Monoclinic InGaAlPTe3 from first principles

This crystal was built from Ga2AlAsTe3 (Cm; itself a constructed crystal) by replacing As by P, then replacing 50% of the Ga by In in an ordered pattern.

How was it computed?
r2SCAN: meta-GGA DFT (our DFT code), gave the structure
HSE06: hybrid DFT (our DFT code), relaxed for itself
PBEsol: plane-wave DFT (our DFT code), relaxed for itself

Computing times, on virtual CPUs of a shared AMD EPYC server
Method | k-points | One run
r2SCAN (our DFT code) | 7×7×4 | 1.7 min on 1 CPU
r2SCAN (VASP) | 7×7×4 | not given
PBEsol (our DFT code) | 7×7×4 | 63 s on 1 CPU
SCAN (GPAW) | 7×7×4 | not given
r2SCANh (our DFT code) | 4×4×2 | 2.4 min on 1 CPU
HSE06 (our DFT code) | 4×4×2 | 1.7 min on 1 CPU
One run is the wall time to compute the 7-atom cell from scratch, at fixed geometry with those k-points, plus any analysis of its bands, orbitals and charges, which differs between methods. Semilocal runs correct the energies, forces and stresses of r2SCANh (our DFT code) and HSE06 (our DFT code) for a coarse k-mesh, and a single run's time leaves them out.

Spin-orbit coupling is left out of the properties listed below, though the crystal holds Te. The formation energy's elemental references include orthorhombic P. The HSE06 k-mesh is coarse, which can put its gap about 0.05 eV off.

What does the calculation predict?
Property | r2SCAN | HSE06 | PBEsol
Band gap (eV) | 0.48 | 0.86 | 0.20
Formation energy (eV/atom) | −0.455 | −0.454 | −0.303
Volume per atom (Å³) | 29.72 | 29.58 | 28.71
Bulk modulus (GPa) | n/a | n/a | 40
Harmonic-mean hole mass (m_e) | 0.67 | n/a | n/a
Shear modulus (GPa) | n/a | n/a | 22

In r2SCAN the gap is nearly direct; the valence edge is mainly Te p.

What is known of its stability?
At 0 K, r2SCAN finds no imaginary vibration at the zone centre.

Where are the atoms?
The crystal is monoclinic (Cm). Its primitive cell in POSCAR format:
InGaAlPTe3
1.0
6.9211 -2.0697 -0.0096
6.9211 2.0697 -0.0096
-1.1378 0 7.2641
Al In Ga P Te
1 1 1 1 3
Direct
0.4963 0.4963 0.4584
0.9997 0.9997 0.0029
0.7541 0.7541 0.2516
0.9303 0.9303 0.308
0.6823 0.6823 0.5511
0.4173 0.4173 0.7704
0.2036 0.2036 0.0249

Al has 2 P at 2.45 and 2 Te at 2.56 to 2.69 Å; In has 1 P at 2.57 and 3 Te at 2.80 to 2.81 Å; Ga has 1 P at 2.41 and 3 Te at 2.55 to 2.68 Å.